Relaxed surfaces of Zr2Fe3Ni (P1)

Miller indices refer to the conventional cell with roughly a = 5.0 Å, b = 7.1 Å, c = 9.9 Å, alpha = 90.4°, beta = 90.1°, gamma = 90.2°. A slab's termination, or an adsorbate's site, needn't be the most stable one. Unless it was free, the lattice is the bulk crystal's, which may come from another functional.

A (001) slab (24 Fe, 8 Ni and 16 Zr atoms, net moment 44.4 μB), relaxed in r2SCAN with the first 24 atoms held:
48
Lattice="5.0119 0 0 -0.0294 7.0649 0 0 0 33.6521" pbc="T T F"
Fe 2.48 0.813 12.472
Fe 4.975 4.344 12.475
Zr 4.982 1.695 13.71
Zr 2.474 3.462 13.726
Fe 1.207 6.111 13.728
Fe 3.713 6.115 13.727
Fe 2.479 0.816 14.973
Fe 4.976 4.351 14.981
Ni 1.219 2.565 16.18
Ni 3.722 2.582 16.182
Zr 2.477 5.238 16.215
Zr 4.96 7.006 16.199
Ni 2.448 0.765 17.437
Fe -0.018 4.334 17.446
Zr 2.427 3.364 18.611
Zr 4.93 1.632 18.655
Fe 1.193 6.053 18.677
Ni 3.693 6.07 18.686
Fe 2.449 0.741 19.914
Fe 4.951 4.263 19.895
Fe 3.708 2.506 21.142
Zr 2.444 5.139 21.148
Fe 1.202 2.509 21.152
Zr 4.947 6.921 21.158
Fe 4.921 4.408 7.619
Ni 2.462 0.989 7.71
Zr 4.955 1.604 8.611
Zr 2.436 3.526 8.662
Fe 1.244 6.124 8.748
Ni 3.708 6.143 8.82
Fe 4.986 4.328 9.942
Fe 2.456 0.824 9.999
Fe 1.213 2.58 11.201
Fe 3.727 2.583 11.19
Zr 2.465 5.214 11.234
Zr 4.958 7.001 11.221
Fe 2.462 0.727 22.395
Fe 4.957 4.286 22.394
Zr 4.965 1.613 23.627
Zr 2.457 3.401 23.626
Fe 1.189 6.037 23.683
Fe 3.694 6.038 23.685
Fe 2.465 0.653 24.972
Fe 4.953 4.359 24.973
Ni 1.204 2.506 25.833
Ni 3.709 2.505 25.838
Zr 2.443 5.061 26.133
Zr 4.948 7.017 26.134

A (001) slab (24 Fe, 8 Ni and 16 Zr atoms, net moment 43.9 μB), relaxed in r2SCAN with the first 24 atoms held:
48
Lattice="5.0119 0 0 -0.0294 7.0649 0 0 0 33.7077" pbc="T T F"
Zr 4.982 1.695 12.535
Zr 2.474 3.462 12.551
Fe 1.207 6.111 12.553
Fe 3.713 6.115 12.552
Fe 2.479 0.816 13.798
Fe 4.976 4.351 13.807
Ni 1.219 2.565 15.005
Ni 3.722 2.582 15.007
Zr 2.477 5.238 15.041
Zr 4.96 7.006 15.024
Ni 2.448 0.765 16.262
Fe -0.018 4.334 16.271
Zr 2.427 3.364 17.437
Zr 4.93 1.632 17.481
Fe 1.193 6.053 17.502
Ni 3.693 6.07 17.511
Fe 2.449 0.741 18.739
Fe 4.951 4.263 18.72
Fe 1.202 2.509 19.977
Fe 3.708 2.506 19.967
Zr 2.444 5.139 19.973
Zr 4.947 6.921 19.983
Fe 2.462 0.741 21.234
Fe 4.957 4.272 21.237
Zr 4.964 1.634 7.569
Zr 2.485 3.522 7.57
Fe 1.207 6.11 7.671
Ni 3.71 6.11 7.81
Fe 2.445 0.871 8.733
Fe -0.005 4.285 8.732
Fe 1.221 2.579 10.032
Fe 3.727 2.579 10.008
Zr 2.462 5.22 10.076
Zr 4.961 6.994 10.071
Fe 2.482 0.826 11.309
Fe 4.972 4.33 11.315
Zr 4.965 1.612 22.483
Zr 2.456 3.408 22.472
Fe 1.184 6.038 22.507
Fe 3.698 6.038 22.508
Fe 2.465 0.716 23.691
Fe 4.955 4.31 23.752
Ni 1.222 2.48 24.819
Ni 3.692 2.479 24.82
Zr 2.446 5.091 25.038
Zr 4.946 7.038 25.11
Ni 2.465 0.562 25.961
Fe 4.956 4.161 26.052

A (011) slab (24 Fe, 8 Ni and 16 Zr atoms, net moment 47.2 μB), relaxed in r2SCAN with the first 18 atoms held:
48
Lattice="5.0119 0 0 -0.0116 12.234 0 0 0 25.7738" pbc="T T F"
Fe 4.957 7.717 11.047
Zr 4.978 0.085 11.118
Fe 2.468 1.591 11.114
Zr 4.971 3.13 11.091
Fe 1.199 9.751 11.79
Ni 3.699 9.753 11.809
Zr 2.463 4.147 12.536
Fe 4.963 5.678 12.522
Zr 2.45 7.21 12.489
Ni 2.424 11.794 12.51
Ni 1.207 1.631 13.238
Ni 3.711 1.639 13.253
Zr 4.953 8.242 13.943
Fe 2.426 9.768 13.935
Zr 4.907 11.31 13.924
Fe 4.965 3.646 13.99
Fe 1.196 5.691 14.688
Fe 3.701 5.694 14.691
Ni 1.268 9.665 7.754
Ni 3.665 9.666 7.767
Zr 4.972 4.072 8.182
Zr 4.968 7.208 8.189
Fe 2.464 5.673 8.269
Fe 4.972 11.783 8.277
Fe 1.169 1.587 9.019
Fe 3.759 1.59 9.014
Zr 2.467 11.353 9.506
Fe 2.464 3.616 9.631
Zr 2.459 8.221 9.639
Fe 4.989 9.769 9.711
Fe 1.199 5.664 10.337
Fe 3.729 5.673 10.336
Zr 2.412 0.086 15.289
Fe 4.981 1.616 15.38
Zr 2.441 3.165 15.397
Fe 2.448 7.742 15.401
Fe 1.201 9.794 16.098
Fe 3.683 9.801 16.083
Zr 4.956 7.257 16.798
Fe 4.943 11.814 16.794
Fe 2.428 5.787 16.882
Zr 4.913 4.121 16.965
Ni 3.577 1.551 17.368
Fe 1.129 1.556 17.49
Ni 2.382 3.61 17.861
Zr 2.46 8.313 18.207
Fe 4.967 9.765 18.174
Zr 2.5 11.403 18.201

A (01-1) slab (24 Fe, 8 Ni and 16 Zr atoms, net moment 47.3 μB), relaxed in r2SCAN with the first 18 atoms held:
48
Lattice="5.0119 0 0 0.0473 12.1506 0 0 0 25.8426" pbc="T T F"
Ni 1.284 6.577 11.141
Ni 3.787 6.566 11.154
Fe 2.545 10.617 11.842
Zr 0.047 12.149 11.839
Fe 0.047 4.523 11.859
Zr 0.036 9.097 11.851
Fe 1.258 2.527 12.557
Ni 3.758 2.51 12.565
Fe 2.484 0.507 13.278
Zr 2.542 5.009 13.306
Fe 0.03 6.529 13.291
Zr 2.539 8.067 13.287
Fe 1.285 10.627 14.011
Fe 3.791 10.637 14.014
Zr 4.966 1.024 14.731
Ni 2.483 2.519 14.723
Fe 5.04 8.583 14.728
Zr 5.025 4.005 14.762
Zr 2.554 12.133 7.519
Fe 0.042 10.486 7.616
Fe 2.529 4.594 7.663
Zr 2.543 9.015 7.659
Fe 1.301 2.507 8.306
Fe 3.716 2.512 8.315
Zr 5.025 4.965 8.844
Fe 0.003 0.477 8.941
Ni 2.537 6.603 8.925
Zr 0.037 8.008 9.085
Fe 1.304 10.6 9.679
Fe 3.795 10.598 9.678
Zr 2.506 1.015 10.4
Fe 0.012 2.539 10.405
Zr 2.51 4.153 10.421
Fe 2.546 8.576 10.412
Fe 1.259 6.53 15.477
Fe 3.786 6.528 15.483
Fe 2.504 4.488 16.223
Zr 2.532 9.093 16.164
Fe 0.068 10.649 16.169
Zr 2.455 0.112 16.328
Ni 1.189 2.498 16.752
Ni 3.789 2.502 16.765
Fe 4.969 0.529 17.589
Zr 5.007 4.883 17.622
Fe 2.516 6.53 17.553
Zr 5.003 8.038 17.624
Ni 3.761 10.587 18.095
Fe 1.316 10.56 18.209

A (010) slab (24 Fe, 8 Ni and 16 Zr atoms, net moment 45.3 μB), relaxed in r2SCAN with the first 22 atoms held:
48
Lattice="5.0119 0 0 0.0178 9.9369 0 0 0 29.1571" pbc="T T F"
Fe 1.228 2.525 11.922
Ni 3.729 2.515 11.938
Fe 1.243 7.474 11.943
Fe 3.748 7.475 11.947
Zr 4.982 0.05 12.808
Zr 4.995 5.009 12.856
Fe 2.455 1.3 13.683
Ni 2.454 3.777 13.689
Fe 2.485 6.241 13.723
Fe 2.486 8.742 13.701
Zr 4.936 2.565 14.565
Zr 4.989 7.511 14.592
Fe 1.208 0.075 15.46
Fe 3.714 0.085 15.457
Ni 1.225 5.047 15.48
Ni 3.729 5.046 15.497
Zr 2.433 2.622 16.297
Zr 2.48 7.507 16.359
Fe 4.957 1.345 17.205
Fe 4.981 8.765 17.232
Fe 5 3.794 17.258
Fe 4.983 6.259 17.257
Zr 5.002 2.636 7.694
Fe 1.239 0.134 8.464
Fe 3.74 0.145 8.471
Ni 1.311 4.888 8.619
Ni 3.712 4.873 8.628
Zr 2.501 7.439 9.118
Zr 2.49 2.559 9.366
Fe 5.007 8.707 10.146
Fe 4.996 1.288 10.179
Fe 5.01 6.259 10.162
Fe 0.018 3.738 10.26
Zr 2.497 9.92 11.023
Zr 2.505 5.057 11.085
Zr 2.453 0.088 18.106
Zr 2.464 5.063 18.154
Ni 3.685 2.548 18.929
Fe 1.208 2.558 18.929
Fe 1.189 7.54 19.021
Fe 3.736 7.539 19.014
Zr 4.96 0.255 19.913
Zr 4.928 4.851 19.987
Ni 2.393 3.949 20.477
Fe 2.433 1.431 20.635
Fe 2.452 6.336 20.744
Fe 2.466 8.858 20.677
Zr 4.967 7.555 21.497

A (100) slab (36 Fe, 12 Ni and 24 Zr atoms, net moment 66.9 μB), relaxed in r2SCAN with the first 24 atoms held:
72
Lattice="7.0649 0 0 -0.0719 9.9366 0 0 0 28.8277" pbc="T T F"
Zr 1.662 7.417 12.512
Fe 4.294 8.657 12.546
Fe 4.374 1.237 12.556
Zr 1.725 2.472 12.555
Fe 4.381 3.743 12.563
Zr -0.029 4.961 12.559
Fe 4.364 6.208 12.584
Zr 6.952 9.92 12.555
Fe 6.136 2.488 13.81
Ni 2.59 4.94 13.811
Fe 6.079 7.436 13.805
Fe 2.534 9.912 13.804
Ni 0.785 6.194 15.035
Zr 3.384 7.369 15.027
Fe 0.761 8.671 15.041
Fe 0.833 1.229 15.058
Zr 3.482 2.483 15.066
Fe 0.836 3.73 15.063
Zr 5.258 4.973 15.081
Zr 5.159 9.905 15.057
Fe 6.129 2.482 16.316
Ni 2.596 4.937 16.315
Ni 6.085 7.441 16.305
Fe 2.521 9.897 16.31
Zr 6.905 9.875 7.54
Zr 1.784 2.435 7.587
Zr 6.957 4.946 7.604
Zr 1.774 7.448 7.576
Fe 4.395 1.249 7.702
Fe 4.393 6.219 7.712
Fe 4.32 8.685 7.716
Fe 4.359 3.74 7.753
Ni 2.527 4.957 8.727
Fe 6.167 7.441 8.733
Fe 6.2 2.47 8.756
Fe 2.51 9.933 8.76
Fe 0.851 1.235 10.036
Fe 0.843 3.721 10.02
Ni 0.802 6.196 10.024
Fe 0.784 8.694 10.005
Zr 3.509 2.495 10.085
Zr 5.288 4.99 10.096
Zr 3.395 7.372 10.055
Zr 5.178 9.9 10.069
Fe 6.161 2.484 11.321
Ni 2.607 4.936 11.296
Ni 6.125 7.461 11.305
Fe 2.528 9.907 11.317
Zr 1.66 7.413 17.523
Fe 4.354 1.228 17.591
Zr 1.718 2.466 17.56
Fe 4.37 3.735 17.59
Zr 6.994 4.956 17.559
Fe 4.337 6.203 17.613
Fe 4.263 8.651 17.573
Zr 6.922 9.913 17.563
Fe 6.119 2.48 18.833
Ni 2.545 4.933 18.751
Fe 6.044 7.438 18.791
Fe 2.519 9.9 18.83
Ni 0.763 6.195 19.941
Fe 0.825 1.223 20.037
Fe 0.826 3.741 20.039
Fe 0.742 8.66 20.043
Zr 3.435 2.503 20.134
Zr 3.295 7.335 20.114
Zr 5.184 9.89 20.134
Zr 5.344 4.974 20.189
Ni 2.789 4.937 21.065
Ni 5.845 7.456 21.07
Fe 6.12 2.462 21.206
Fe 2.521 9.927 21.2

A (01-2) slab (36 Fe, 12 Ni and 24 Zr atoms, net moment 71 μB), relaxed in r2SCAN with the first 24 atoms held:
72
Lattice="5.0119 0 0 0.0767 17.215 0 0 0 25.7352" pbc="T T F"
Zr 2.509 1.46 11.578
Zr 4.995 5.763 11.589
Zr 2.571 9.995 11.585
Zr 0.065 14.335 11.586
Fe 5.016 2.898 12.096
Ni 2.513 7.174 12.084
Fe 0.059 11.432 12.081
Fe 2.574 15.769 12.088
Zr 0 -0.001 12.599
Zr 2.492 4.374 12.625
Zr 0.042 8.561 12.619
Zr 2.569 12.883 12.593
Fe 1.258 2.14 14.124
Ni 3.758 2.121 14.126
Fe 0.047 4.254 14.136
Ni 1.284 6.43 14.149
Fe 2.544 8.554 14.125
Fe 1.302 10.719 14.12
Fe 3.807 10.716 14.123
Fe 0.057 12.885 14.124
Fe 1.314 15.051 14.134
Fe 3.821 15.06 14.141
Fe 2.561 17.21 14.125
Ni 3.787 6.415 14.157
Zr 5.014 2.883 7.552
Zr 2.498 7.292 7.591
Zr 0.056 11.497 7.565
Zr 2.582 15.658 7.562
Fe 2.501 4.32 8.024
Fe 0.038 8.736 8.032
Ni 2.579 12.885 8.031
Fe 5.087 17.133 8.023
Zr 2.51 1.397 8.54
Zr 5.007 5.772 8.556
Zr 2.563 10.195 8.618
Zr 0.078 14.259 8.583
Fe 5.016 1.438 10.029
Fe 1.253 3.6 10.045
Fe 2.506 5.763 10.03
Fe 1.3 7.898 10.036
Fe 0.08 10.019 10.036
Fe 2.583 14.317 10.037
Fe 1.333 16.467 10.039
Fe 3.832 16.467 10.039
Fe 3.768 3.606 10.05
Ni 3.785 7.886 10.051
Ni 1.316 12.195 10.084
Ni 3.841 12.188 10.077
Zr 2.543 4.222 15.649
Zr 2.56 12.902 15.644
Zr 5.042 17.212 15.636
Zr 5.048 8.553 15.656
Ni 2.472 1.434 16.1
Fe 0.033 5.653 16.155
Fe 2.549 10.001 16.165
Fe 0.09 14.359 16.156
Zr 5.017 2.775 16.836
Zr 2.54 7.103 16.82
Zr 5.058 11.45 16.816
Zr 2.529 15.808 16.827
Ni 1.176 0.621 17.965
Ni 3.761 0.63 17.965
Ni 3.731 13.613 17.996
Fe 2.496 2.76 18.121
Fe 1.285 4.911 18.112
Fe 3.773 4.911 18.109
Fe 0.035 7.109 18.106
Fe 1.278 9.278 18.137
Fe 3.805 9.265 18.13
Fe 2.571 11.445 18.135
Fe 1.3 13.595 18.168
Fe 5.009 15.712 18.178

A (012) slab (36 Fe, 12 Ni and 24 Zr atoms, net moment 71.3 μB), relaxed in r2SCAN with the first 24 atoms held:
72
Lattice="5.0119 0 0 -0.0411 17.3327 0 0 0 25.6991" pbc="T T F"
Zr 4.953 0.054 11.585
Zr 2.432 4.367 11.553
Zr 4.889 8.71 11.55
Zr 2.436 13.064 11.619
Fe 4.945 2.932 12.091
Fe 2.408 7.259 12.071
Fe 4.953 11.618 12.108
Fe 2.409 15.942 12.116
Zr 2.386 10.155 12.507
Zr 2.445 1.492 12.611
Zr 4.935 5.821 12.583
Zr 4.919 14.522 12.618
Fe 4.947 1.5 14.149
Fe 1.178 3.661 14.131
Fe 3.683 3.665 14.132
Fe 2.421 5.829 14.115
Fe 1.161 7.998 14.099
Fe 3.667 8.001 14.089
Fe 4.91 10.156 14.074
Fe 1.152 12.321 14.103
Ni 3.652 12.329 14.12
Ni 2.377 14.488 14.105
Ni 1.148 16.683 14.107
Ni 3.652 16.696 14.118
Zr 4.954 2.923 7.55
Zr 2.428 7.296 7.617
Zr 4.913 11.606 7.584
Zr 2.408 15.896 7.571
Fe 2.45 1.481 8.016
Fe 4.989 5.857 8.065
Fe 2.399 10.156 8.116
Fe 4.919 14.452 8.067
Zr 2.442 4.37 8.537
Zr 4.955 0.025 8.557
Zr 4.905 8.767 8.593
Zr 2.416 13.037 8.599
Fe 2.45 0.032 10.049
Fe 1.191 2.201 10.04
Fe 3.708 2.207 10.036
Fe 4.941 4.361 10.02
Fe 1.173 6.545 10.02
Ni 3.662 6.556 10.039
Ni 2.412 8.698 10.057
Ni 1.159 10.897 10.052
Ni 3.686 10.915 10.064
Fe 4.933 13.035 10.077
Fe 1.165 15.21 10.077
Fe 3.664 15.213 10.079
Zr 2.425 1.523 15.632
Zr 4.921 5.826 15.633
Zr 2.407 10.155 15.598
Zr 4.867 14.507 15.579
Fe 4.999 0.062 16.138
Fe 2.421 4.395 16.085
Fe 4.915 8.705 16.142
Fe 2.378 13.043 16.113
Zr 2.369 15.946 16.719
Zr 2.41 7.269 16.791
Zr 4.91 11.612 16.782
Zr 4.901 2.969 16.874
Ni 3.622 0.791 17.939
Ni 2.376 2.931 17.938
Ni 1.151 5.139 17.931
Ni 3.654 5.144 17.95
Fe 3.669 13.8 18.026
Fe 1.185 0.778 18.122
Fe 4.913 7.268 18.133
Fe 1.163 9.442 18.104
Fe 3.647 9.442 18.097
Fe 2.397 11.61 18.075
Fe 1.145 13.822 18.058
Fe 4.852 15.937 18.052

A (110) slab (36 Fe, 12 Ni and 24 Zr atoms, net moment 70.9 μB), relaxed in r2SCAN with the first 32 atoms held:
72
Lattice="8.6791 0 0 -0.0482 9.9368 0 0 0 27.2902" pbc="T T F"
Fe 1.41 2.459 11.123
Ni 5.756 4.913 11.134
Fe 1.372 7.408 11.106
Fe 5.702 9.873 11.107
Zr 4.302 2.438 11.631
Zr 4.281 7.384 11.58
Zr 8.58 9.876 11.607
Zr 8.641 4.944 11.664
Ni 2.106 6.156 13.128
Fe 2.086 8.634 13.129
Fe 6.411 8.614 13.132
Fe 4.249 9.872 13.148
Fe 2.127 1.192 13.154
Fe 6.463 1.194 13.156
Fe 8.637 2.446 13.165
Fe 2.13 3.692 13.17
Fe 6.467 3.701 13.176
Ni 4.285 4.899 13.166
Fe 6.443 6.165 13.194
Ni 8.612 7.406 13.151
Zr 4.234 7.323 14.627
Zr 4.286 2.437 14.695
Zr 8.638 4.91 14.711
Zr 8.577 9.869 14.68
Fe 7.178 2.436 15.202
Ni 2.844 4.89 15.214
Fe 7.14 7.385 15.186
Fe 2.791 9.85 15.186
Zr 1.391 2.415 15.711
Zr 5.73 4.921 15.743
Zr 1.369 7.361 15.659
Zr 5.669 9.853 15.687
Zr 2.918 5.108 7.78
Zr 7.202 7.261 7.752
Fe 0.699 1.206 9.091
Fe 5.045 1.213 9.082
Fe 2.914 2.571 9.138
Fe 5.045 3.748 9.103
Fe 0.747 3.773 9.083
Fe 0.707 6.159 9.123
Ni 5.049 6.172 9.089
Fe 0.627 8.598 9.057
Fe 5.033 8.582 9.091
Fe 7.18 9.785 9.099
Ni 7.251 5.013 9.242
Ni 2.894 7.34 9.233
Zr 7.206 2.459 10.413
Zr 2.822 9.896 10.408
Zr 2.875 4.919 10.701
Zr 7.159 7.362 10.655
Fe 3.576 1.161 17.239
Fe 7.917 1.177 17.233
Fe 5.751 2.416 17.236
Fe 7.872 3.647 17.19
Ni 1.349 4.905 17.199
Ni 7.84 6.133 17.184
Ni 5.663 7.393 17.197
Fe 3.473 8.598 17.204
Fe 7.863 8.593 17.214
Fe 1.354 9.859 17.215
Fe 3.599 3.675 17.257
Fe 3.483 6.128 17.3
Zr 5.754 5.105 18.745
Zr 1.149 7.12 18.745
Zr 5.766 9.688 18.75
Zr 1.514 2.665 18.766
Ni 8.423 4.71 19.149
Fe 0.044 0.051 19.186
Fe 4.429 2.342 19.202
Fe 3.962 7.465 19.203
Zr 2.726 9.818 19.632
Zr 7.181 2.402 19.661

A (1-10) slab (36 Fe, 12 Ni and 24 Zr atoms, net moment 71.1 μB), relaxed in r2SCAN with the first 24 atoms held:
72
Lattice="8.645 0 0 -0.0691 9.9366 0 0 0 25.785" pbc="T T F"
Zr 2.878 0.011 11.632
Zr 7.214 2.509 11.615
Zr 2.909 5.015 11.615
Zr 7.132 7.455 11.596
Fe 0.013 0.016 12.132
Fe 4.338 2.528 12.126
Ni -0.001 4.981 12.127
Ni 4.29 7.487 12.122
Zr 5.777 0.024 12.649
Zr 1.456 2.529 12.643
Zr 5.785 5.001 12.625
Zr 1.349 7.414 12.647
Fe 1.455 0.012 14.182
Fe 3.618 1.281 14.181
Fe 7.94 1.279 14.177
Fe 5.779 2.534 14.177
Fe 3.625 3.788 14.172
Fe 7.942 3.779 14.168
Ni 1.456 4.988 14.163
Ni 7.882 6.243 14.165
Fe 3.621 6.252 14.189
Fe 5.724 7.483 14.184
Fe 3.538 8.701 14.188
Fe 7.863 8.721 14.174
Zr 4.405 2.591 7.577
Zr -0.02 5.147 7.627
Zr 4.139 7.426 7.601
Zr -0.028 9.811 7.606
Fe 5.76 0.006 8.022
Fe 1.468 2.544 8.03
Ni 1.387 7.474 8.046
Ni 5.746 4.983 8.078
Zr 2.916 0.067 8.58
Zr 7.285 2.499 8.57
Zr 2.865 4.965 8.587
Zr 7.013 7.427 8.627
Fe 7.219 0.002 10.081
Fe 0.737 1.26 10.076
Fe 5.064 1.283 10.068
Fe 2.901 2.521 10.083
Fe 0.729 3.775 10.072
Fe 5.056 3.758 10.063
Ni 7.211 4.978 10.071
Fe 0.719 6.241 10.085
Ni 4.983 6.23 10.078
Fe 2.839 7.483 10.078
Fe 0.649 8.702 10.077
Fe 4.959 8.722 10.07
Zr 5.773 0.025 15.713
Zr 1.458 2.538 15.704
Zr 5.796 5.037 15.692
Zr 1.366 7.458 15.688
Ni 2.869 4.955 16.145
Fe 2.897 0.038 16.234
Fe 7.229 2.535 16.216
Ni 7.169 7.512 16.187
Zr 0.028 0.042 16.877
Zr 4.356 2.554 16.867
Zr 0.027 5.03 16.88
Zr 4.237 7.443 16.877
Ni 4.405 5.034 18.006
Ni 2.125 6.305 18.022
Fe 4.365 0.034 18.183
Fe 2.186 1.33 18.205
Fe 6.505 1.286 18.19
Fe 0.061 2.575 18.198
Fe 2.221 3.84 18.181
Fe 6.536 3.814 18.164
Fe 6.491 6.303 18.241
Fe -0.036 7.484 18.239
Fe 2.124 8.735 18.214
Fe 6.438 8.739 18.211

A (10-1) slab (36 Fe, 12 Ni and 24 Zr atoms, net moment 69.4 μB), relaxed in r2SCAN with the first 24 atoms held:
72
Lattice="7.0649 0 0 -0.0928 11.1208 0 0 0 27.8839" pbc="T T F"
Zr 7.045 2.252 11.991
Fe 6.157 5.053 11.983
Zr 5.279 7.844 11.998
Ni 6.106 10.599 11.978
Fe 0.857 6.727 12.541
Fe 4.386 1.12 12.552
Fe 2.627 2.807 13.11
Zr 3.503 5.616 13.107
Ni 2.617 8.368 13.116
Zr 1.662 11.119 13.081
Fe 0.854 4.493 13.665
Fe 4.364 10.072 13.691
Fe 6.171 0.598 14.226
Zr 5.252 3.366 14.231
Fe 6.15 6.177 14.223
Zr -0.029 8.948 14.23
Fe 0.853 2.258 14.773
Fe 4.381 7.862 14.782
Zr 3.477 1.089 15.348
Zr 1.725 6.724 15.348
Fe 2.613 3.924 15.354
Ni 2.59 9.493 15.357
Ni 0.878 0.044 15.885
Fe 4.374 5.622 15.906
Zr 0.149 11.042 7.65
Fe 6.099 2.858 7.683
Zr 5.124 5.778 7.673
Ni 6.425 8.332 7.797
Fe 0.803 4.586 8.131
Fe 4.453 9.968 8.111
Zr 2.005 8.596 8.414
Zr 3.415 3.263 8.572
Fe 2.672 0.369 8.692
Ni 2.65 5.984 8.744
Fe 0.872 2.225 9.153
Fe 4.456 7.799 9.244
Zr 5.282 1.116 9.722
Fe 6.146 3.966 9.732
Zr 0.041 6.746 9.802
Fe 6.166 9.507 9.787
Fe 0.917 0.005 10.298
Fe 4.408 5.606 10.327
Fe 2.64 1.672 10.866
Zr 1.75 4.455 10.862
Ni 2.619 7.248 10.894
Zr 3.389 9.927 10.863
Fe 4.384 3.366 11.413
Ni 0.827 8.916 11.422
Ni 6.159 1.731 16.455
Zr -0.036 4.504 16.479
Fe 6.14 7.307 16.454
Zr 5.275 10.127 16.481
Fe 4.367 3.385 17.058
Fe 0.817 9.002 17.056
Ni 2.592 10.573 17.519
Zr 1.709 2.172 17.559
Fe 2.631 5.048 17.602
Zr 3.49 7.865 17.558
Fe 4.395 1.212 18.181
Fe 0.847 6.782 18.154
Fe 6.076 2.934 18.722
Fe 6.119 8.485 18.696
Zr 5.34 5.7 18.789
Zr 6.886 0.145 18.893
Fe 0.897 4.523 19.176
Fe 4.261 10.091 19.202
Ni 2.47 0.523 19.623
Fe 2.679 6.186 19.741
Zr 3.552 3.241 19.803
Zr 1.67 8.954 19.805
Ni 0.973 2.281 19.989
Fe 4.277 7.929 20.23

A (1-11) slab (36 Fe, 12 Ni and 24 Zr atoms, net moment 70.3 μB), relaxed in r2SCAN with the first 28 atoms held:
72
Lattice="8.645 0 0 -2.9576 10.7374 0 0 0 26.3557" pbc="T T F"
Zr 2.896 3.06 11.29
Zr 4.244 5.721 11.275
Fe -2.228 9.765 11.31
Fe 2.094 9.764 11.306
Fe 2.891 0.188 11.784
Ni 1.401 5.549 11.774
Zr 7.105 5.282 12.231
Fe 0.736 1.348 12.258
Fe 5.054 1.342 12.251
Zr -0.079 8.011 12.259
Ni 7.213 2.461 12.708
Fe 5.701 7.825 12.724
Fe 0.732 3.62 13.214
Ni 4.994 3.621 13.188
Zr 2.82 7.635 13.205
Zr 4.257 10.327 13.197
Fe 2.835 4.759 13.679
Fe 1.38 10.149 13.676
Fe 0.65 5.884 14.147
Fe 4.974 5.907 14.141
Zr 2.909 1.906 14.152
Zr -1.501 9.953 14.154
Ni -0.001 1.679 14.613
Fe -1.502 7.039 14.617
Zr 5.785 1.508 15.081
Zr 7.132 4.169 15.065
Fe 0.66 8.213 15.101
Fe 4.982 8.212 15.096
Fe 6.528 0.629 7.681
Fe 2.097 0.653 7.662
Zr -0.144 5.01 7.736
Fe -0.038 1.838 8.117
Ni -1.776 7.202 8.14
Fe 2.124 2.956 8.527
Fe 6.489 2.978 8.518
Zr 4.116 6.759 8.457
Zr 5.67 9.602 8.46
Fe 2.881 9.41 8.976
Ni 4.258 4.027 9.121
Zr 4.316 1.184 9.302
Zr -0.002 9.027 9.252
Ni 2.098 5.171 9.413
Fe 6.415 5.201 9.439
Fe 1.438 0.947 9.894
Fe -0.074 6.324 9.926
Fe 2.099 7.454 10.307
Zr 7.199 0.785 10.389
Zr 0.008 3.502 10.379
Fe 6.372 7.467 10.382
Fe 4.253 8.605 10.826
Ni 5.772 3.214 10.859
Ni 4.306 4.022 15.545
Fe 2.821 9.372 15.569
Zr 1.386 3.73 16
Fe 0.702 10.502 15.988
Zr 2.825 6.465 16.057
Fe 4.964 10.542 16.052
Ni 1.478 0.913 16.409
Fe -0.08 6.337 16.567
Fe 3.684 2.023 16.988
Ni 7.915 2.05 16.974
Zr 5.763 6.096 17.044
Zr -1.636 9.009 17.103
Fe 5.773 3.181 17.348
Fe 4.153 8.59 17.44
Fe -0.7 4.286 17.79
Zr 5.851 0.391 17.929
Fe 3.55 4.169 17.867
Zr 1.344 8.404 17.89
Fe 1.425 5.248 18.183
Ni 0.098 10.733 18.211
Zr 1.461 2.135 18.587

A (101) slab (36 Fe, 12 Ni and 24 Zr atoms, net moment 70.5 μB), relaxed in r2SCAN with the first 24 atoms held:
72
Lattice="7.0649 0 0 -0.051 11.1372 0 0 0 27.8664" pbc="T T F"
Fe 4.385 3.283 12.002
Fe 0.803 8.861 11.972
Ni 2.61 1.599 12.527
Zr 1.683 4.396 12.482
Fe 2.562 7.165 12.518
Zr 3.452 9.978 12.543
Fe 4.315 5.488 13.07
Fe 0.806 11.093 13.101
Fe 6.099 3.831 13.645
Zr 6.973 6.611 13.646
Zr 5.279 1.057 13.676
Fe 6.099 9.414 13.658
Ni 0.806 2.168 14.185
Fe 4.323 7.73 14.212
Zr 3.405 3.221 14.707
Ni 2.617 0.469 14.762
Fe 2.555 6.042 14.758
Zr 1.674 8.834 14.767
Fe 0.782 4.378 15.305
Fe 4.33 9.966 15.345
Ni 6.106 2.71 15.88
Zr 5.18 5.473 15.874
Fe 6.085 8.283 15.895
Zr 6.985 11.055 15.89
Fe 4.347 5.567 7.603
Fe 0.957 0.068 7.658
Zr 3.548 1.113 8.101
Zr 1.634 6.474 8.093
Fe 2.5 9.429 8.122
Ni 2.837 3.888 8.273
Fe 0.978 2.241 8.693
Fe 4.242 7.718 8.701
Zr 5.454 3.419 9.114
Zr 6.869 8.917 9.063
Fe 6.186 0.601 9.184
Fe 6.106 6.165 9.157
Ni 0.889 4.436 9.739
Fe 4.326 10.022 9.723
Ni 2.661 2.69 10.341
Zr 3.492 5.458 10.297
Fe 2.533 8.3 10.279
Zr 1.684 11.083 10.305
Fe 4.422 1.105 10.835
Fe 0.8 6.656 10.805
Zr 7.05 2.187 11.422
Ni 6.14 4.971 11.409
Zr 5.21 7.754 11.41
Fe 6.105 10.54 11.416
Fe 4.339 1.02 16.483
Fe 0.796 6.589 16.456
Zr 1.671 2.121 16.959
Fe 2.549 4.907 16.994
Zr 3.432 7.692 17.021
Ni 2.525 10.489 16.986
Fe 4.285 3.214 17.543
Fe 0.791 8.809 17.531
Fe 6.056 1.606 18.114
Fe 6.109 7.189 18.137
Zr 5.171 9.958 18.104
Zr 6.97 4.375 18.158
Ni 0.704 11.02 18.633
Fe 4.32 5.454 18.712
Fe 2.524 3.622 19.145
Ni 2.527 9.217 19.116
Zr 3.227 0.78 19.259
Zr 1.788 6.482 19.326
Fe 4.388 7.814 19.733
Fe 0.648 2.081 19.753
Ni 5.853 0.362 20.074
Zr 4.98 3.185 20.216
Fe 6.148 6.094 20.201
Zr 0.096 8.983 20.179
